Relaxed crystal structures

PbI2 (Fm-3m), relaxed in r2SCAN:
{"group": "Fm-3m", "cell": {"a": 7.928}, "sites": [["Pb", "4a", 0, 0, 0], ["I", "8c", 0.25, 0.25, 0.25]]}

SrI2 (P42/nmc), relaxed in r2SCAN:
{"group": "P4_2/nmc", "origin": 2, "cell": {"a": 5.685, "c": 8.071}, "sites": [["Sr", "2a", 0.75, 0.25, 0.75], ["I", "4d", 0.25, 0.25, 0.4798]]}
